Relaxed structures: CaSnAs2O8

One point defect at a time was put into CaSnAs2O8: O vacancy (site 3 of 3); Ca vacancy; As vacancy. The perfect cell has 48 atoms. Its lattice was held, and the atoms relaxed.

A neutral O vacancy (site 3 of 3) in CaSnAs2O8 (C2/m), 48-atom cell, relaxed in HSE06:
47
Lattice="-0.0822 5.532 7.2612 -0.0822 -5.532 7.2612 8.2468 5.532 0.0083" pbc="T T T"
O 0.219 -1.357 2.004
O 0.177 1.402 2.019
O 4.28 1.352 2.154
O 4.26 4.175 2.154
O 2.06 2.787 3.373
O 6.269 5.571 3.35
Sn 0.02 0.018 3.548
Sn 4.05 2.717 3.659
O 1.999 0.003 3.884
O 6.04 2.807 3.927
O 7.994 4.23 5.136
O 8.063 6.945 5.072
As 7.123 2.771 5.191
O 3.865 4.123 5.198
O 3.851 1.379 5.262
As 2.857 5.504 5.277
As 7.066 8.307 5.27
O 3.785 -1.401 5.356
As 2.802 0.019 5.371
O 1.904 0.072 6.732
O 6.561 2.609 6.73
O 2.045 5.55 6.69
O 6.387 8.061 6.757
Ca 8.06 0.23 7.182
Ca 4.319 2.846 7.233
Ca 7.848 5.574 7.237
Ca 4.131 8.199 7.372
O 1.89 -2.783 7.773
O 5.828 -0.003 7.786
O 2.131 2.912 7.873
O 5.446 4.968 7.965
As 1.101 -2.744 9.202
O 0.2 1.399 9.203
As 1.17 2.808 9.185
O 0.09 -1.366 9.26
As 5.16 0.037 9.287
O 4.268 1.513 9.398
As 4.89 5.245 9.54
O 6.224 5.635 10.549
O 2.009 2.82 10.656
Sn -0.08 0.009 10.785
Sn 3.953 2.788 11.037
O 1.904 -0.01 11.098
O 5.94 2.847 11.21
O 8.075 6.969 12.267
O 3.798 1.357 12.489
O 7.88 4.22 12.456

A neutral O vacancy (site 3 of 3) in CaSnAs2O8 (C2/m), 48-atom cell, relaxed in PBEsol:
47
Lattice="-0.1158 5.5453 7.2265 -0.1158 -5.5453 7.2265 8.142 5.5453 -0.0312" pbc="T T T"
O 0.153 -1.334 1.95
O 0.093 1.408 1.993
O 4.181 1.365 2.079
O 4.146 4.165 2.077
O 1.969 2.799 3.382
O 6.119 5.579 3.359
Sn -0.002 0.019 3.534
Sn 3.985 2.72 3.616
O 2.003 0.006 3.82
O 6.002 2.814 3.807
As 7.034 2.774 5.139
O 7.908 4.255 5.115
O 7.989 6.948 5.051
O 3.825 1.399 5.249
O 3.853 4.123 5.176
As 2.828 5.517 5.25
As 6.974 8.326 5.224
O 3.761 -1.415 5.34
As 2.767 0.021 5.35
O 1.877 0.069 6.733
O 6.457 2.591 6.686
O 2.03 5.558 6.687
O 6.283 8.062 6.719
Ca 7.932 0.246 7.109
Ca 4.232 2.842 7.185
Ca 7.696 5.61 7.153
Ca 4.029 8.229 7.306
O 1.78 -2.812 7.682
O 5.703 -0.008 7.69
O 2.041 2.925 7.795
O 5.36 4.964 7.89
As 1.008 -2.746 9.136
O 0.089 1.398 9.131
As 1.073 2.82 9.118
O -0.005 -1.345 9.175
As 5.026 0.03 9.201
O 4.12 1.525 9.288
As 4.753 5.251 9.46
O 1.872 2.83 10.633
O 6.035 5.648 10.561
Sn -0.136 0.007 10.738
O 1.874 -0.01 10.995
Sn 3.848 2.794 10.952
O 5.862 2.843 11.068
O -0.162 1.434 12.233
O 3.742 1.375 12.438
O 7.765 4.241 12.401

A neutral O vacancy (site 3 of 3) in CaSnAs2O8 (C2/m), 48-atom cell, relaxed in r2SCAN:
47
Lattice="-0.1294 5.5427 7.2204 -0.1294 -5.5427 7.2204 8.1269 5.5427 -0.0467" pbc="T T T"
O 0.152 -1.337 1.963
O 0.09 1.412 2.011
O 4.163 1.356 2.086
O 4.141 4.166 2.074
O 6.107 5.571 3.318
O 1.973 2.798 3.353
Sn -0.013 0.021 3.536
Sn 3.974 2.722 3.604
O 1.977 0.008 3.84
O 5.977 2.804 3.82
O 7.956 6.948 5.026
As 7.02 2.775 5.128
O 3.836 4.127 5.149
O 7.892 4.241 5.076
O 3.808 1.393 5.223
As 2.831 5.518 5.237
As 6.962 8.323 5.212
O 3.746 -1.41 5.311
As 2.767 0.02 5.342
O 1.896 0.063 6.728
O 6.447 2.623 6.67
O 2.052 5.565 6.675
O 6.274 8.079 6.701
Ca 7.919 0.232 7.098
Ca 7.674 5.589 7.137
Ca 4.199 2.835 7.171
Ca 3.997 8.207 7.286
O 1.729 -2.811 7.676
O 5.66 0.009 7.673
O 1.979 2.913 7.771
O 5.321 4.992 7.867
As 0.974 -2.745 9.13
O 0.067 1.402 9.144
As 1.038 2.816 9.105
O -0.023 -1.35 9.189
As 4.987 0.031 9.177
O 4.093 1.516 9.285
As 4.719 5.252 9.433
O 6.005 5.629 10.518
O 1.867 2.83 10.59
Sn -0.161 0.01 10.735
Sn 3.829 2.802 10.927
O 1.836 -0.009 11.006
O 5.828 2.837 11.072
O -0.201 1.432 12.223
O 3.715 1.371 12.395
O 7.733 4.23 12.363

A neutral Ca vacancy in CaSnAs2O8 (C2/m), 48-atom cell, spin-polarized, relaxed in HSE06:
47
Lattice="-0.0822 5.532 7.2612 -0.0822 -5.532 7.2612 8.2468 5.532 0.0083" pbc="T T T"
O 4.289 1.392 2.065
O 4.317 4.126 2.05
O 0.031 -1.459 2.287
O 0.032 1.463 2.286
O 2.129 2.785 3.353
O 6.165 5.535 3.425
Sn 4.077 2.708 3.639
Sn 8.178 5.534 3.694
O 6.026 2.787 3.923
O 1.922 0.003 3.953
O 3.867 1.391 5.212
O 3.836 4.125 5.228
As 2.91 5.536 5.221
As 2.878 0.003 5.325
As 7.035 2.709 5.283
O 7.91 4.186 5.277
O 7.91 6.883 5.277
As 7.035 8.36 5.282
O 6.243 2.589 6.722
O 6.244 8.479 6.722
O 2.188 0.001 6.81
O 2.178 5.535 6.798
Ca 4.038 -2.76 7.269
Ca 4.037 2.77 7.269
Ca 8.16 5.535 7.273
O 5.892 0.001 7.74
O 5.884 5.534 7.727
O 1.83 -2.944 7.816
O 1.83 2.948 7.816
As 5.195 5.535 9.213
As 1.038 -2.824 9.255
O 0.164 -1.346 9.26
As 5.162 0.003 9.318
O 0.164 1.351 9.26
O 4.236 1.414 9.31
As 1.038 2.829 9.255
O 4.206 4.148 9.327
O 2.047 2.752 10.614
O 6.152 5.535 10.584
Sn -0.104 0.002 10.843
Sn 3.996 2.829 10.9
O 1.907 0.004 11.114
O 5.944 2.752 11.184
O 8.041 4.074 12.251
O 8.041 6.996 12.251
O 3.754 1.414 12.49
O 3.786 4.147 12.472

A neutral Ca vacancy in CaSnAs2O8 (C2/m), 48-atom cell, spin-polarized, relaxed in PBEsol:
47
Lattice="-0.1158 5.5453 7.2265 -0.1158 -5.5453 7.2265 8.142 5.5453 -0.0312" pbc="T T T"
O 4.186 1.413 2.021
O 4.147 4.121 2.004
O 8.104 4.102 2.14
O 8.104 6.994 2.14
O 6.017 5.548 3.33
O 2.018 2.763 3.38
Sn 4.008 2.768 3.602
Sn 8.032 5.548 3.582
O 5.999 2.763 3.823
O 1.907 0.003 3.851
O 3.83 1.413 5.181
As 6.963 2.727 5.226
O 3.869 4.122 5.199
O 7.843 4.218 5.209
O 7.843 6.879 5.209
As 6.963 8.37 5.226
As 2.843 0.002 5.264
As 2.901 5.548 5.302
O 6.191 2.693 6.712
O 6.19 8.404 6.712
O 2.135 0.003 6.767
O 2.308 5.549 6.876
Ca 3.95 -2.771 7.215
Ca 3.951 2.775 7.214
Ca 8.021 5.548 7.199
O 5.593 0.001 7.553
O 1.71 -2.853 7.717
O 1.71 2.859 7.717
O 5.766 5.549 7.662
As 5 0.002 9.127
As 0.937 -2.818 9.204
O 0.058 -1.328 9.22
O 0.058 1.334 9.22
O 4.032 1.429 9.23
As 0.938 2.824 9.203
O 4.071 4.137 9.247
As 5.058 5.548 9.165
O 1.902 2.788 10.606
O 5.994 5.548 10.577
Sn -0.131 0.003 10.847
Sn 3.893 2.783 10.828
O 5.883 2.788 11.049
O 1.884 0.003 11.099
O 7.939 4.102 12.258
O 7.939 6.995 12.258
O 3.754 1.429 12.425
O 3.714 4.137 12.408

A neutral Ca vacancy in CaSnAs2O8 (C2/m), 48-atom cell, spin-polarized, relaxed in r2SCAN:
47
Lattice="-0.1294 5.5427 7.2204 -0.1294 -5.5427 7.2204 8.1269 5.5427 -0.0467" pbc="T T T"
O 4.175 1.404 2.015
O 4.17 4.127 1.998
O 8.082 4.098 2.162
O 8.083 6.993 2.163
O 2.027 2.769 3.335
O 6.006 5.546 3.345
Sn 3.995 2.743 3.589
Sn 8.015 5.545 3.591
O 5.963 2.769 3.844
O 1.888 0.003 3.885
O 3.815 1.404 5.163
As 6.95 2.71 5.22
O 3.821 4.126 5.181
O 7.811 4.199 5.197
As 2.877 5.544 5.245
O 7.811 6.89 5.197
As 6.949 8.379 5.221
As 2.836 0.004 5.273
O 6.176 2.638 6.692
O 6.175 8.45 6.691
O 2.15 0.004 6.772
O 2.225 5.54 6.818
Ca 3.928 -2.765 7.2
Ca 3.929 2.776 7.201
Ca 7.994 5.545 7.178
O 5.633 0.007 7.583
O 5.711 5.541 7.629
O 1.682 -2.903 7.709
O 1.682 2.909 7.71
As 5.024 5.545 9.127
As 0.909 -2.832 9.18
O 0.048 -1.343 9.205
As 4.981 0.005 9.157
O 0.048 1.349 9.205
O 4.037 1.423 9.22
As 0.908 2.837 9.181
O 4.043 4.146 9.238
O 5.97 5.545 10.517
O 1.895 2.78 10.558
Sn -0.157 0.002 10.811
Sn 3.864 2.805 10.812
O 1.852 0.002 11.057
O 5.832 2.779 11.065
O 7.902 4.097 12.193
O 7.902 6.992 12.193
O 3.689 1.422 12.404
O 3.685 4.146 12.385

A neutral As vacancy in CaSnAs2O8 (C2/m), 48-atom cell, spin-polarized, relaxed in HSE06:
47
Lattice="-0.0822 5.532 7.2612 -0.0822 -5.532 7.2612 8.2468 5.532 0.0083" pbc="T T T"
O 0.222 1.373 2.026
O 4.255 1.449 2.119
O 4.233 4.229 2.141
O 2.04 2.796 3.343
O 6.292 5.45 3.38
Sn 0.028 0.003 3.591
Sn 4.02 2.83 3.606
O 2.161 0.144 3.975
O 5.986 2.71 3.973
O 8.164 6.909 5.105
O 2.464 0.629 5.166
O 3.589 1.311 5.171
O 3.795 4.015 5.247
O 7.99 4.201 5.178
As 7.072 8.244 5.243
As 7.022 2.787 5.292
As 2.847 5.454 5.337
O 6.315 2.759 6.77
O 2.1 5.397 6.798
O 6.507 7.959 6.775
Ca 8.113 0.054 7.257
Ca 7.758 5.831 7.259
Ca 4.112 2.964 7.43
O 1.827 -2.623 7.752
O 5.915 -0.052 7.84
O 1.858 2.481 7.839
O 5.674 5.374 7.843
As 1.048 -2.699 9.188
O 0.026 -1.333 9.317
As 5.194 0.055 9.309
As 1.121 2.695 9.296
O 0.266 4.194 9.319
O -0.016 1.41 9.398
O 4.272 1.474 9.437
As 5.044 5.518 9.362
O 4.034 4.168 9.497
O 1.994 2.709 10.712
O 6.093 5.517 10.662
Sn 8.081 5.522 10.915
O 6.08 2.641 11.116
Sn 4.003 2.807 11.115
O 1.813 -0.051 11.209
O 7.92 6.924 12.443
O 3.84 1.206 12.499
O 7.858 4.18 12.492
O 4.033 3.935 12.636
Ca 4.061 2.871 14.475

A neutral As vacancy in CaSnAs2O8 (C2/m), 48-atom cell, spin-polarized, relaxed in PBEsol:
47
Lattice="-0.1158 5.5453 7.2265 -0.1158 -5.5453 7.2265 8.142 5.5453 -0.0312" pbc="T T T"
O 0.291 -1.314 1.997
O 0.143 1.389 1.98
O 4.152 1.465 2.041
O 4.111 4.221 2.1
O 1.929 2.823 3.362
O 6.17 5.464 3.394
Sn 0.04 0.018 3.58
Sn 3.932 2.814 3.589
O 2.172 0.151 3.846
O 5.936 2.716 3.871
O 2.553 0.428 5.12
O -0.037 1.386 5.118
O 3.554 1.347 5.172
As 6.932 2.799 5.244
O 3.788 4.038 5.233
O 7.898 4.242 5.172
As 6.987 8.268 5.204
As 2.807 5.479 5.324
O 6.216 2.724 6.734
O 6.402 7.972 6.745
O 2.055 5.389 6.796
Ca 4.078 -2.65 7.193
Ca 7.958 0.085 7.181
Ca 7.636 5.836 7.186
Ca 4.011 2.96 7.361
O 1.761 -2.636 7.671
O 5.544 5.361 7.742
O 5.763 -0.092 7.751
O 1.772 2.464 7.764
As 0.963 -2.691 9.115
O -0.057 -1.293 9.211
As 5.063 0.04 9.246
As 1.029 2.713 9.228
O -0.131 1.422 9.33
O 4.133 1.482 9.349
As 4.908 5.525 9.272
O 3.877 4.163 9.4
O 5.912 5.515 10.632
O 1.861 2.734 10.694
Sn 7.926 5.544 10.819
O 5.979 2.65 11.007
Sn 3.894 2.808 11.031
O 1.788 -0.034 11.106
O 7.733 4.215 12.43
O 7.823 6.943 12.367
O 3.756 1.258 12.484
O 3.963 3.978 12.559

A neutral As vacancy in CaSnAs2O8 (C2/m), 48-atom cell, spin-polarized, relaxed in r2SCAN:
47
Lattice="-0.1294 5.5427 7.2204 -0.1294 -5.5427 7.2204 8.1269 5.5427 -0.0467" pbc="T T T"
O 0.146 1.391 1.991
O 4.132 1.453 2.055
O 4.114 4.217 2.106
O 1.929 2.83 3.332
O 6.168 5.469 3.354
Sn 0.041 0.013 3.573
Sn 3.916 2.809 3.583
O 2.154 0.151 3.837
O 5.905 2.721 3.892
O 2.545 0.416 5.112
O -0.05 1.385 5.096
O 7.891 4.225 5.126
O 3.527 1.353 5.165
As 6.926 2.8 5.231
O 3.766 4.043 5.21
As 6.982 8.262 5.188
As 2.806 5.479 5.314
O 6.23 2.749 6.722
O 6.398 7.991 6.72
O 2.062 5.402 6.783
Ca 4.053 -2.659 7.182
Ca 7.929 0.078 7.159
Ca 7.628 5.813 7.168
Ca 3.989 2.926 7.338
O 1.714 -2.624 7.664
O 5.715 -0.073 7.737
O 5.508 5.39 7.727
O 1.723 2.453 7.75
As 0.93 -2.69 9.106
O -0.081 -1.304 9.222
As 5.027 0.039 9.23
As 0.994 2.707 9.211
O 0.155 4.219 9.223
O -0.15 1.423 9.337
As 4.874 5.524 9.25
O 4.102 1.467 9.352
O 3.871 4.157 9.385
O 5.888 5.519 10.588
O 1.845 2.727 10.652
Sn 7.889 5.541 10.798
O 5.931 2.66 11.016
Sn 3.859 2.81 11.012
O 1.753 -0.03 11.117
O 7.775 6.94 12.334
O 3.731 1.252 12.446
O 7.706 4.202 12.388
O 3.892 3.982 12.536
